Crystal record: Mg4Hg6Te3S5Se2 (C2)

This crystal was modelled from Mg2Zn3S4Se (I-4m2; itself a constructed crystal) by replacing Zn by Hg, then replacing 37.5% of the S by Te in an ordered pattern.

Structure relaxed by HSE06 in the program VASP. Relaxed separately: r2SCAN (VASP).

Computing times, on virtual CPUs of a shared AMD EPYC server
Method | k-points | One run
HSE06 (VASP) | 2×2×2 | 7.2 min on 16 CPUs
r2SCAN (VASP) | 4×4×4 | 5.1 min on 16 CPUs
One run is the wall time to compute the 20-atom cell from scratch, at fixed geometry with those k-points, plus any analysis of its bands, orbitals and charges, which differs between methods. Semilocal runs correct the energies, forces and stresses of HSE06 (VASP) for a coarse k-mesh, and a single run's time leaves them out.

Spin-orbit coupling is left out of the properties listed below, though the crystal holds Hg and Te. The formation energy's elemental references include the S8 molecule. The HSE06 k-mesh is coarse, which can put its gap about 0.1 eV off.

data_Mg4Hg6Te3S5Se2
_symmetry_space_group_name_H-M 'C2'
_symmetry_Int_Tables_number 5
_cell_length_a 6.113
_cell_length_b 30.142
_cell_length_c 6.1
_cell_angle_alpha 90
_cell_angle_beta 90.01
_cell_angle_gamma 90
loop_
_atom_site_label
_atom_site_fract_x
_atom_site_fract_y
_atom_site_fract_z
Mg1 0.2231 0.0486 0.2243
Mg2 0.2204 0.4539 0.275
S1 0 0.6968 0
S2 0 0.199 0.5
Te1 0 0.298 0
S3 0 0.7989 0.5
S4 0 0.098 0
Te2 0 0.5957 0.5
Te3 0 0.9072 0
S5 0 0.404 0.5
Hg1 0.2715 0.2455 0.261
Hg2 0.2564 0.3517 0.7291
Hg3 0.2366 0.1503 0.7555
Se1 0 0.5017 0
Se2 0 0.0007 0.5

At 0 K, the machine-learned potential PET-OMAD-S+D3(BJ) finds a vibration that is very soft or unstable. Its HSE06 energy of mixing from Mg2Hg3S4Se and Mg2Hg3Te4Se in the I-4m2 structure is +28 meV/atom.

Band gap (eV): HSE06 gives 1.10, r2SCAN gives 0.63
Formation energy (eV/atom): HSE06 gives −0.661, r2SCAN gives −0.659
Volume per atom (Å³): HSE06 gives 28.10, r2SCAN gives 28.16
Harmonic-mean electron mass (m_e): r2SCAN gives 0.097

In HSE06 the gap is direct in this ordered cell; the valence edge is mainly Te p and S p. PBEsol in the program VASP disagrees on the band gap, giving 0.27 eV.